Relaxed structures: Pt(111) on CaF2(111) (fluorite structure)

The metal film is strained to fit the substrate, and the learned potential PET-MAD placed it. DFT then relaxed the substrate's upper half and the film's two nearest planes, with the rest of the film rigid.

The substrate's slab alone (21 Ca and 42 F atoms), relaxed in r2SCAN+rVV10:
63
Lattice="-9.5745 3.3167 0 -7.6596 -6.6334 0 0 0 28.2259" pbc="T T F"
F -11.485 -4.422 5.5
F -7.655 -4.422 5.5
F -13.4 -1.105 5.5
F -9.57 -1.105 5.5
F -5.74 -1.105 5.5
F -1.91 -1.105 5.5
F -7.655 2.212 5.5
Ca -9.573 -5.53 6.313
Ca -15.318 -2.213 6.313
Ca -11.488 -2.213 6.313
Ca -7.658 -2.213 6.313
Ca -3.828 -2.213 6.313
Ca -9.573 1.104 6.313
Ca -5.743 1.104 6.313
F -13.402 -3.317 7.116
F -9.572 -3.317 7.116
F -5.742 -3.317 7.116
F -11.487 0 7.116
F -7.657 0 7.116
F -3.827 0 7.116
F -9.572 3.316 7.116
F -9.574 -5.528 8.659
F -15.319 -2.211 8.659
F -11.489 -2.211 8.659
F -7.659 -2.211 8.659
F -3.829 -2.211 8.659
F -9.574 1.105 8.659
F -5.744 1.105 8.659
Ca -13.404 -3.317 9.454
Ca -9.575 -3.317 9.454
Ca -5.745 -3.317 9.454
Ca -11.489 0 9.454
Ca -7.66 0 9.454
Ca -3.83 0 9.454
Ca 0 0 9.454
F -11.489 -4.422 10.252
F -7.66 -4.422 10.252
F -13.404 -1.105 10.252
F -9.575 -1.105 10.252
F -5.745 -1.105 10.252
F -1.915 -1.105 10.252
F -7.66 2.211 10.252
F -13.406 -3.319 11.797
F -9.576 -3.319 11.797
F -5.746 -3.319 11.797
F -11.491 -0.003 11.797
F -7.661 -0.003 11.797
F -3.831 -0.003 11.797
F -0.002 -0.003 11.797
Ca -11.494 -4.424 12.597
Ca -7.664 -4.424 12.597
Ca -13.409 -1.107 12.597
Ca -9.579 -1.107 12.597
Ca -5.749 -1.107 12.597
Ca -1.919 -1.107 12.597
Ca -7.664 2.21 12.597
F -9.578 -5.53 13.413
F -15.323 -2.214 13.413
F -11.493 -2.214 13.413
F -7.663 -2.214 13.413
F -3.833 -2.214 13.413
F -9.578 1.103 13.413
F -5.748 1.103 13.413

The strained film alone (52 Pt atoms), relaxed in r2SCAN+rVV10:
52
Lattice="-9.5745 3.3167 0 -7.6596 -6.6334 0 0 0 28.2259" pbc="T T F"
Pt -5.949 -4.958 15.728
Pt -8.748 -4.702 15.728
Pt -11.546 -4.447 15.728
Pt -14.345 -4.192 15.728
Pt -4.329 -2.661 15.728
Pt -7.127 -2.406 15.728
Pt -9.926 -2.151 15.728
Pt -12.725 -1.896 15.728
Pt -2.708 -0.365 15.728
Pt -5.507 -0.11 15.728
Pt -8.306 0.145 15.728
Pt -11.105 0.4 15.728
Pt -9.484 2.696 15.728
Pt -7.273 -4.02 17.971
Pt -10.072 -3.765 17.971
Pt -12.871 -3.509 17.971
Pt -15.669 -3.254 17.971
Pt -2.854 -1.979 17.971
Pt -5.653 -1.724 17.971
Pt -8.452 -1.468 17.971
Pt -11.25 -1.213 17.971
Pt -14.049 -0.958 17.971
Pt -1.234 0.317 17.971
Pt -4.033 0.573 17.971
Pt -6.831 0.828 17.971
Pt -9.63 1.083 17.971
Pt -7.419 -5.634 20.174
Pt -10.218 -5.378 20.174
Pt -5.798 -3.337 20.174
Pt -8.597 -3.082 20.174
Pt -11.396 -2.827 20.174
Pt -14.195 -2.572 20.174
Pt -4.178 -1.041 20.174
Pt -6.977 -0.786 20.174
Pt -9.776 -0.531 20.174
Pt -12.574 -0.276 20.174
Pt -5.357 1.51 20.174
Pt -8.155 1.765 20.174
Pt -10.954 2.021 20.174
Pt -5.946 -4.953 22.441
Pt -8.744 -4.698 22.441
Pt -11.543 -4.443 22.441
Pt -14.342 -4.188 22.441
Pt -4.325 -2.657 22.441
Pt -7.124 -2.402 22.441
Pt -9.923 -2.147 22.441
Pt -12.722 -1.891 22.441
Pt -2.705 -0.361 22.441
Pt -5.504 -0.106 22.441
Pt -8.303 0.15 22.441
Pt -11.101 0.405 22.441
Pt -9.481 2.701 22.441
